Relaxed surfaces of OTi2Cu2 (P-3m1)

Miller indices refer to the conventional cell with roughly a = 2.9 Å, c = 8.6 Å. A slab's termination, or an adsorbate's site, needn't be the most stable one. Unless it was free, the lattice is the bulk crystal's, which may come from another functional.

A (01-11) slab (12 Cu, 6 O and 12 Ti atoms), relaxed in r2SCAN with the first 10 atoms held:
30
Lattice="2.8882 0 0 -1.4441 8.8806 0 0 0 28.0339" pbc="T T F"
Cu 1.444 6.641 12.15
Ti 0 8.826 12.378
O 0 1.409 12.817
Ti 1.444 2.872 13.256
Cu 0 5.057 13.484
Cu 0 7.346 14.55
Ti 0 0.65 14.778
O 1.444 2.113 15.217
Ti 0 3.577 15.656
Cu 1.444 5.762 15.884
O 1.444 8.829 7.624
Ti 0 7.36 7.654
Ti 1.444 1.21 8.441
Cu 1.444 5.362 8.392
Cu 0 3.47 8.783
Ti 1.444 8.216 9.786
Cu 0 6.113 10.202
O 1.444 0.697 10.447
Ti 0 2.157 10.841
Cu 1.444 4.314 11.089
Cu 1.444 8.089 16.945
Ti 1.444 1.366 17.193
O 0 2.825 17.587
Cu 0 6.29 17.832
Ti 1.444 4.187 18.248
Cu 1.444 0.052 19.251
Ti 0 2.312 19.593
Cu 1.444 7.041 19.642
O 1.444 3.574 20.41
Ti 0 5.043 20.38

A (01-12) slab (12 Cu, 6 O and 12 Ti atoms), relaxed in r2SCAN with the first 10 atoms held:
30
Lattice="2.8882 0 0 0 9.881 0 0 0 25.9631" pbc="T T F"
Cu 0 6.233 11.664
Ti 1.444 1.006 11.832
O 0 2.533 11.903
Ti 1.444 4.059 11.974
Cu 0 8.713 12.142
Cu 1.444 7.5 13.821
Ti 0 2.273 13.989
O 1.444 3.799 14.06
Ti 0 5.325 14.131
Cu 1.444 0.098 14.299
O 0 0.202 7.158
Ti 1.444 8.623 7.448
Ti 1.444 1.605 7.72
Cu 0 4.134 7.753
Cu 0 6.719 8.454
Ti 0 9.794 9.391
Cu 1.444 5.172 9.677
O 1.444 1.382 9.79
Ti 0 2.907 9.818
Cu 1.444 7.781 10.256
Cu 0 8.431 15.707
Ti 1.444 3.425 16.145
O 0 4.95 16.173
Cu 0 1.159 16.286
Ti 1.444 6.419 16.572
Cu 1.444 9.494 17.509
Cu 1.444 2.197 18.21
Ti 0 4.726 18.243
Ti 0 7.59 18.515
O 1.444 6.13 18.805

A (11-22) slab (16 Cu, 8 O and 16 Ti atoms), relaxed in r2SCAN with the first 16 atoms held:
40
Lattice="5.0025 0 0 0 8.9973 0 0 0 26.4003" pbc="T T F"
O 0 7.143 11.149
Cu 4.169 3.542 11.453
Ti 1.667 8.356 11.56
Ti 0.834 5.467 12.105
Cu 3.335 1.283 12.212
O 2.501 6.679 12.516
Cu 1.667 3.079 12.821
Ti 4.169 7.892 12.927
Ti 3.335 5.003 13.473
Cu 0.834 0.819 13.58
O 0 6.216 13.884
Cu 4.169 2.615 14.188
Ti 1.667 7.429 14.295
Ti 0.834 4.54 14.841
Cu 3.335 0.356 14.947
O 2.501 5.752 15.252
Ti 3.765 6.856 7.978
O 2.553 8.257 8.286
O 0.097 8.258 8.365
Cu 2.517 4.676 8.639
Ti 1.419 0.713 8.942
Cu 0.006 4.564 9.197
Ti 1.253 6.943 9.335
Cu 3.71 2.268 9.472
Ti 3.858 8.646 9.955
Cu 1.783 3.455 10.493
Ti 3.396 5.977 10.676
Cu 0.497 1.534 11.17
Cu 2.004 2.365 15.23
Ti 4.108 6.919 15.724
Cu 0.718 0.443 15.908
Ti 3.646 4.25 16.446
Cu 3.794 1.63 16.928
Ti 1.248 5.952 17.066
Cu 2.495 8.331 17.203
Ti 1.083 3.185 17.459
Cu 4.987 8.219 17.761
O 2.404 4.637 18.035
O 4.951 4.639 18.114
Ti 3.739 6.04 18.422

A (0001) slab (4 Cu, 2 O and 4 Ti atoms), relaxed in r2SCAN:
10
Lattice="2.8882 0 0 -1.4441 2.5012 0 0 0 29.8462" pbc="T T F"
Cu 0 1.667 7.339
Ti 1.444 0.834 9.304
O 0 0 10.627
Ti 0 1.667 11.939
Cu 1.444 0.834 13.973
Cu 0 1.667 15.873
Ti 1.444 0.834 17.908
O 0 0 19.22
Ti 0 1.667 20.542
Cu 1.444 0.834 22.507
